Relaxed structures from a DFT study of W(CO)6 adsorbed on amorphous SiO2 with 4.1 Si-CH3 per nm²

They can include metastable forms and reference structures, such as a clean host or a free molecule. Learned potentials proposed many of the starting structures, and made any amorphous part.

A slab (C12H24O60Si29W), relaxed in r2SCAN+rVV10 with the first 34 atoms held:
126
Lattice="12.0481 0 0 -0.1842 12.0409 0 0 0 32" pbc="T T F"
H 6.495 8.504 5
H 1.397 2.37 5.221
H 5.891 4.253 5.189
H 11.44 11.547 5.236
O 0.269 11.591 5.618
O 0.771 2.226 5.933
O 8.161 3.645 6.092
H 10.633 4.226 6.212
Si 6.606 3.958 6.436
Si 6.571 8.685 6.449
Si 0.771 0.764 6.654
O 7.192 10.182 6.744
H 2.94 4.14 6.884
Si 9.444 3.98 7.027
O 5.941 2.668 7.147
O 7.549 7.546 7.092
O 5.076 8.57 7.086
O 2.237 0.405 7.21
O 6.488 5.182 7.481
O 9.145 0.083 7.704
O 11.695 0.874 7.784
O 9.067 5.368 7.81
O 3.884 10.753 7.875
O 9.703 2.679 7.951
Si 7.654 6.183 7.968
Si 7.948 10.878 8
Si 3.326 0.06 8.346
Si 10.2 1.178 8.301
Si 4.285 9.267 8.312
O 8.806 9.659 8.647
O 2.967 8.441 8.835
O 6.863 11.426 9.101
O 5.329 9.28 9.562
O 2.308 11.819 9.685
Si 2.997 4.307 8.335
O 2.994 5.901 8.478
O 4.469 1.164 8.658
Si 5.355 2.518 8.665
O 4.365 3.744 8.985
O 1.777 3.636 9.17
O 7.333 6.452 9.528
Si 2.85 7.031 9.594
O 6.513 2.622 9.81
O 10.334 1.088 9.9
Si 9.221 9.486 10.205
O 1.422 6.817 10.335
O 10.7 10.049 10.443
O 11.707 3.277 10.581
O 4.147 7.03 10.584
Si 1.279 3.344 10.687
O 9.046 7.974 10.715
Si 7.103 11.458 10.711
O 9.015 3.146 10.814
Si 10.439 2.338 10.928
Si 4.987 8.396 10.916
Si 7.572 2.408 11.02
Si 7.71 7.085 10.964
Si 2.022 0.322 11.128
O 7.927 0.841 11.062
O 8.197 10.354 11.093
O 1.97 1.956 11.207
O 0.334 11.862 11.355
O 6.428 7.956 11.511
O 1.653 4.598 11.683
O 5.881 11.235 11.746
Si 1.17 6.16 11.804
Si 11.456 10.614 11.752
O 3.986 9.251 11.857
O 8.07 5.991 12.074
O 0.338 9.369 12.199
O 2.786 11.66 12.244
O 10.729 1.776 12.401
O 11.719 6.213 12.435
O 7.052 2.724 12.531
O 1.953 7.206 12.795
Si 3.384 10.309 12.928
O 10.413 11.199 12.867
H 10.399 4.318 13.165
H 8.926 3.443 13.292
Si 1.165 8.553 13.328
Si 5.993 11.199 13.408
Si 10.315 0.659 13.498
Si 8.573 5.84 13.629
H 7.094 9.077 13.686
H 8.307 10.344 13.699
O 8.754 0.969 13.847
C 9.483 4.239 13.751
O 6.206 0.681 13.937
Si 7.349 1.815 13.888
O 2.275 9.581 13.864
Si 11.33 6.647 14.001
O 9.737 6.951 14.007
C 7.307 10.088 14.037
O 4.555 10.685 13.951
O 3.319 2.115 14.127
H 6.289 5.458 14.444
O 0.064 8.041 14.389
H 6.767 7.143 14.627
H 0.357 0.769 14.745
C 7.114 6.113 14.728
H 9.751 3.962 14.768
H -0.016 4.387 14.796
C 11.346 0.854 15.005
H 7.284 10.087 15.129
C 3.297 1.75 15.208
C -0.072 5.395 15.206
C 7.125 2.767 15.444
H 6.125 3.205 15.448
H 11.185 1.829 15.467
H 0.935 5.701 15.497
H 7.839 3.559 15.639
H 11.121 0.083 15.744
H 7.346 5.945 15.781
H 11.376 5.356 16.117
H 7.174 2.052 16.269
O 1.307 10.611 16.582
C 1.94 11.544 16.761
O 5.744 11.533 16.879
C 4.96 0.094 16.962
W 3.235 1.18 17.184
C 1.52 2.263 17.432
O 0.567 2.878 17.586
C 4.317 2.836 17.692
O 4.911 3.766 17.996
C 3.178 0.661 19.16
O 3.147 0.379 20.267

A slab (C12H24O60Si29W), relaxed in r2SCAN+rVV10 with the first 34 atoms held:
126
Lattice="12.0481 0 0 -0.1842 12.0409 0 0 0 32" pbc="T T F"
H 6.495 8.504 5
H 1.397 2.37 5.221
H 5.891 4.253 5.189
H 11.44 11.547 5.236
O 0.269 11.591 5.618
O 0.771 2.226 5.933
O 8.161 3.645 6.092
H 10.633 4.226 6.212
Si 6.606 3.958 6.436
Si 6.571 8.685 6.449
Si 0.771 0.764 6.654
O 7.192 10.182 6.744
H 2.94 4.14 6.884
Si 9.444 3.98 7.027
O 5.941 2.668 7.147
O 7.549 7.546 7.092
O 5.076 8.57 7.086
O 2.237 0.405 7.21
O 6.488 5.182 7.481
O 9.145 0.083 7.704
O 11.695 0.874 7.784
O 9.067 5.368 7.81
O 3.884 10.753 7.875
O 9.703 2.679 7.951
Si 7.654 6.183 7.968
Si 7.948 10.878 8
Si 3.326 0.06 8.346
Si 10.2 1.178 8.301
Si 4.285 9.267 8.312
O 8.806 9.659 8.647
O 2.967 8.441 8.835
O 6.863 11.426 9.101
O 5.329 9.28 9.562
O 2.308 11.819 9.685
Si 2.998 4.306 8.334
O 3.002 5.901 8.474
O 4.47 1.163 8.659
Si 5.357 2.517 8.666
O 4.364 3.741 8.986
O 1.774 3.639 9.167
O 7.34 6.45 9.533
Si 2.853 7.029 9.589
O 6.512 2.622 9.815
O 10.335 1.087 9.901
Si 9.222 9.484 10.203
O 1.42 6.81 10.323
O 10.7 10.055 10.43
O 11.707 3.275 10.586
O 4.144 7.03 10.585
Si 1.278 3.346 10.684
O 9.045 7.975 10.72
Si 7.103 11.453 10.711
O 9.016 3.14 10.82
Si 10.44 2.333 10.934
Si 4.98 8.398 10.916
Si 7.571 2.406 11.027
Si 7.706 7.088 10.972
Si 2.024 0.328 11.126
O 7.921 0.838 11.065
O 8.202 10.354 11.093
O 1.972 1.96 11.207
O 0.341 11.857 11.359
O 6.422 7.961 11.512
O 1.662 4.599 11.678
Si 11.452 10.613 11.743
O 5.883 11.216 11.745
Si 1.177 6.16 11.795
O 3.963 9.264 11.831
O 8.061 6.007 12.1
O 0.32 9.356 12.184
O 2.802 11.685 12.243
O 10.735 1.766 12.406
O 11.732 6.207 12.437
O 7.057 2.722 12.54
O 1.959 7.217 12.774
Si 3.383 10.322 12.913
O 10.409 11.191 12.859
H 10.422 4.3 13.151
H 8.936 3.441 13.284
Si 1.164 8.557 13.307
Si 5.995 11.188 13.405
Si 10.319 0.649 13.505
Si 8.603 5.835 13.639
C 9.506 4.231 13.739
H 7.061 9.054 13.727
H 8.301 10.297 13.673
O 8.757 0.96 13.848
O 2.258 9.605 13.842
O 6.207 0.669 13.923
Si 7.349 1.804 13.895
O 4.559 10.659 13.942
Si 11.355 6.642 14.004
O 9.765 6.949 14.012
C 7.304 10.071 14.041
O 0.091 8.037 14.393
H 6.326 5.521 14.545
O 4.388 7.554 14.495
H 0.357 0.695 14.779
H 9.771 3.95 14.756
C 7.208 6.101 14.815
H 6.934 7.157 14.802
H -0.064 4.373 14.854
C 11.346 0.811 15.018
H 7.315 10.105 15.133
C -0.033 5.401 15.21
H 1.012 5.656 15.405
H 11.208 1.785 15.492
C 7.133 2.737 15.462
H 6.142 3.194 15.477
C 4.199 7.945 15.551
H 11.088 0.039 15.746
H 7.87 3.505 15.672
H 7.498 5.851 15.837
H 11.49 5.453 16.166
H 7.162 2.001 16.27
O 1.211 10.134 16.722
O 5.531 11.267 16.933
C 2.169 9.563 16.965
C 4.945 10.302 17.111
W 3.9 8.577 17.478
C 2.834 6.872 17.851
C 5.633 7.638 18.015
O 2.236 5.919 18.059
O 6.605 7.117 18.32
C 3.632 9.161 19.42
O 3.487 9.479 20.509

A slab (C12H24O60Si29W), relaxed in r2SCAN+rVV10 with the first 34 atoms held:
126
Lattice="12.0481 0 0 -0.1842 12.0409 0 0 0 32" pbc="T T F"
H 6.495 8.504 5
H 1.397 2.37 5.221
H 5.891 4.253 5.189
H 11.44 11.547 5.236
O 0.269 11.591 5.618
O 0.771 2.226 5.933
O 8.161 3.645 6.092
H 10.633 4.226 6.212
Si 6.606 3.958 6.436
Si 6.571 8.685 6.449
Si 0.771 0.764 6.654
O 7.192 10.182 6.744
H 2.94 4.14 6.884
Si 9.444 3.98 7.027
O 5.941 2.668 7.147
O 7.549 7.546 7.092
O 5.076 8.57 7.086
O 2.237 0.405 7.21
O 6.488 5.182 7.481
O 9.145 0.083 7.704
O 11.695 0.874 7.784
O 9.067 5.368 7.81
O 3.884 10.753 7.875
O 9.703 2.679 7.951
Si 7.654 6.183 7.968
Si 7.948 10.878 8
Si 3.326 0.06 8.346
Si 10.2 1.178 8.301
Si 4.285 9.267 8.312
O 8.806 9.659 8.647
O 2.967 8.441 8.835
O 6.863 11.426 9.101
O 5.329 9.28 9.562
O 2.308 11.819 9.685
Si 2.995 4.306 8.334
O 2.992 5.9 8.476
O 4.469 1.164 8.659
Si 5.356 2.518 8.666
O 4.363 3.743 8.985
O 1.774 3.635 9.169
O 7.34 6.453 9.531
Si 2.851 7.03 9.592
O 6.512 2.624 9.815
O 10.336 1.088 9.901
Si 9.225 9.488 10.203
O 1.422 6.814 10.335
O 10.701 10.061 10.431
O 11.708 3.274 10.591
O 4.149 7.027 10.58
Si 1.28 3.344 10.687
O 9.05 7.977 10.718
Si 7.104 11.454 10.711
O 9.015 3.141 10.823
Si 10.439 2.334 10.936
Si 4.986 8.394 10.914
Si 7.569 2.406 11.027
Si 7.713 7.088 10.968
Si 2.031 0.326 11.13
O 7.922 0.839 11.061
O 8.203 10.355 11.092
O 1.976 1.959 11.21
O 0.349 11.856 11.369
O 6.428 7.958 11.511
O 1.664 4.597 11.681
Si 11.456 10.613 11.747
O 5.886 11.22 11.748
Si 1.18 6.158 11.806
O 3.972 9.252 11.84
O 8.076 6.001 12.086
O 0.322 9.35 12.181
O 2.816 11.681 12.238
O 10.731 1.766 12.407
O 7.049 2.718 12.539
O 11.737 6.205 12.455
O 1.966 7.214 12.786
Si 3.39 10.318 12.914
O 10.414 11.192 12.864
H 10.414 4.305 13.172
H 8.929 3.442 13.299
Si 1.166 8.556 13.308
Si 6.001 11.185 13.408
Si 10.312 0.649 13.505
Si 8.593 5.841 13.635
H 7.078 9.058 13.73
H 8.311 10.307 13.669
O 8.748 0.956 13.839
C 9.494 4.236 13.754
O 2.259 9.606 13.839
O 6.203 0.664 13.938
Si 7.343 1.802 13.895
O 4.567 10.649 13.945
Si 11.349 6.651 14.017
O 9.757 6.953 14.014
C 7.316 10.076 14.042
O 0.087 8.047 14.394
H 6.315 5.47 14.496
H 6.819 7.146 14.673
H 0.339 0.738 14.798
H 9.754 3.961 14.774
C 7.156 6.112 14.76
H 11.971 4.39 14.892
C 11.323 0.825 15.027
O 4.25 7.667 15.1
H 7.331 10.112 15.133
C -0.052 5.42 15.24
H 11.155 1.793 15.503
C 7.129 2.74 15.461
H 6.117 3.147 15.496
H 0.988 5.68 15.45
H 7.83 3.546 15.643
H 11.074 0.045 15.749
H 7.415 5.936 15.806
O 2.367 11.856 15.941
C 3.979 8.317 15.998
H 11.455 5.483 16.187
H 7.215 2.016 16.276
C 2.76 10.961 16.53
O 6.322 10.889 17.509
C 5.316 10.347 17.576
O 0.622 8.029 17.691
C 1.651 8.526 17.682
W 3.499 9.417 17.662
C 4.278 7.925 18.823
C 3.022 10.458 19.357
O 4.723 7.096 19.474
O 2.757 11.032 20.31

A slab (C12H24O60Si29W), relaxed in r2SCAN+rVV10 with the first 34 atoms held:
126
Lattice="12.0481 0 0 -0.1842 12.0409 0 0 0 32" pbc="T T F"
H 6.495 8.504 5
H 1.397 2.37 5.221
H 5.891 4.253 5.189
H 11.44 11.547 5.236
O 0.269 11.591 5.618
O 0.771 2.226 5.933
O 8.161 3.645 6.092
H 10.633 4.226 6.212
Si 6.606 3.958 6.436
Si 6.571 8.685 6.449
Si 0.771 0.764 6.654
O 7.192 10.182 6.744
H 2.94 4.14 6.884
Si 9.444 3.98 7.027
O 5.941 2.668 7.147
O 7.549 7.546 7.092
O 5.076 8.57 7.086
O 2.237 0.405 7.21
O 6.488 5.182 7.481
O 9.145 0.083 7.704
O 11.695 0.874 7.784
O 9.067 5.368 7.81
O 3.884 10.753 7.875
O 9.703 2.679 7.951
Si 7.654 6.183 7.968
Si 7.948 10.878 8
Si 3.326 0.06 8.346
Si 10.2 1.178 8.301
Si 4.285 9.267 8.312
O 8.806 9.659 8.647
O 2.967 8.441 8.835
O 6.863 11.426 9.101
O 5.329 9.28 9.562
O 2.308 11.819 9.685
Si 2.993 4.306 8.337
O 2.988 5.9 8.486
O 4.47 1.164 8.658
Si 5.356 2.518 8.666
O 4.364 3.744 8.985
O 1.774 3.633 9.173
O 7.332 6.456 9.532
Si 2.849 7.032 9.6
O 6.515 2.628 9.812
O 10.336 1.086 9.901
Si 9.24 9.484 10.199
O 1.427 6.818 10.354
O 10.723 10.037 10.424
O 11.711 3.272 10.599
O 4.152 7.032 10.585
Si 1.284 3.342 10.694
O 9.042 7.973 10.722
Si 7.108 11.441 10.711
O 9.019 3.134 10.829
Si 10.445 2.326 10.943
Si 4.968 8.414 10.916
Si 7.571 2.399 11.024
Si 7.689 7.112 10.961
Si 2.039 0.322 11.135
O 7.913 0.832 11.061
O 8.228 10.361 11.085
O 1.979 1.956 11.213
O 0.359 11.845 11.368
O 6.415 7.984 11.513
O 1.673 4.596 11.687
Si 11.474 10.593 11.743
O 5.899 11.169 11.745
Si 1.186 6.157 11.825
O 3.942 9.253 11.837
O 7.999 6.02 12.105
O 0.341 9.334 12.176
O 2.829 11.689 12.245
O 10.737 1.758 12.413
O 7.051 2.712 12.535
O 11.739 6.186 12.468
O 1.967 7.205 12.815
O 10.421 11.174 12.849
Si 3.386 10.32 12.932
H 10.392 4.296 13.207
H 5.302 6.41 13.165
H 8.887 3.462 13.295
H 5.8 4.737 13.321
Si 1.173 8.557 13.334
Si 6.015 11.145 13.411
Si 10.321 0.626 13.503
Si 8.614 5.858 13.597
H 8.3 10.187 13.565
O 8.755 0.939 13.826
C 9.457 4.243 13.764
O 6.209 0.638 13.9
Si 7.345 1.774 13.886
C 5.342 5.569 13.867
O 9.735 6.983 13.948
O 2.25 9.623 13.852
O 4.583 10.615 13.945
Si 11.333 6.665 14.018
H 7.038 9.026 13.986
C 7.346 10.071 14.072
H 4.323 5.316 14.15
O 0.056 8.06 14.384
H 0.346 0.682 14.801
H 9.682 3.978 14.794
O 7.455 6.111 14.759
H 11.978 4.422 14.905
C 11.331 0.788 15.026
C 6.162 5.976 15.045
H 7.483 10.288 15.133
C 11.892 5.439 15.283
C 7.11 2.721 15.436
H 11.18 1.757 15.505
H 6.062 3.023 15.485
H 7.728 3.599 15.578
H 0.827 5.757 15.634
H 11.067 0.012 15.748
O 2.755 7.542 15.897
H 11.228 5.428 16.151
H 7.284 2.043 16.275
C 3.747 7.127 16.303
O 3.86 3.55 16.968
C 4.462 4.527 16.994
W 5.456 6.305 17.035
C 6.389 8.123 17.158
O 6.911 9.135 17.282
C 7.205 5.454 17.652
O 8.215 4.99 17.937
C 4.804 6.557 18.963
O 4.444 6.691 20.042
